Relaxed crystal structures

Sc3N (P6322), relaxed in r2SCAN:
{"group": "P6_322", "cell": {"a": 5.598, "c": 5.339}, "sites": [["Sc", "6g", 0.3542, 0, 0], ["N", "2c", "1/3", "2/3", 0.25]]}

Sc3N (P63/mmc), relaxed in r2SCAN:
{"group": "P6_3/mmc", "cell": {"a": 3.217, "c": 16.233}, "sites": [["Sc", "4f", "1/3", "2/3", 0.0765], ["Sc", "2d", "2/3", "1/3", 0.25], ["N", "2a", 0, 0, 0]]}

Sc3N (R3m), relaxed in r2SCAN:
{"group": "R3m", "cell": {"a": 3.226, "c": 48.024}, "sites": [["Sc", "3a", 0, 0, 0], ["Sc", "3a", 0, 0, 0.3852], ["Sc", "3a", 0, 0, 0.1112], ["Sc", "3a", 0, 0, 0.5004], ["Sc", "3a", 0, 0, 0.2217], ["Sc", "3a", 0, 0, 0.6146], ["N", "3a", 0, 0, 0.6938], ["N", "3a", 0, 0, 0.3051]]}

Sc3N (P-3m1), relaxed in r2SCAN:
{"group": "P-3m1", "cell": {"a": 3.232, "c": 16.081}, "sites": [["Sc", "1a", 0, 0, 0], ["Sc", "2d", "1/3", "2/3", 0.1544], ["Sc", "2d", "1/3", "2/3", 0.666], ["Sc", "1b", 0, 0, 0.5], ["N", "2d", "1/3", "2/3", 0.9167]]}

Sc3N (R-3m), relaxed in r2SCAN:
{"group": "R-3m", "cell": {"a": 3.227, "c": 48.044}, "sites": [["Sc", "3a", 0, 0, 0], ["Sc", "6c", 0, 0, 0.385], ["Sc", "6c", 0, 0, 0.222], ["Sc", "3b", 0, 0, 0.5], ["N", "6c", 0, 0, 0.3055]]}
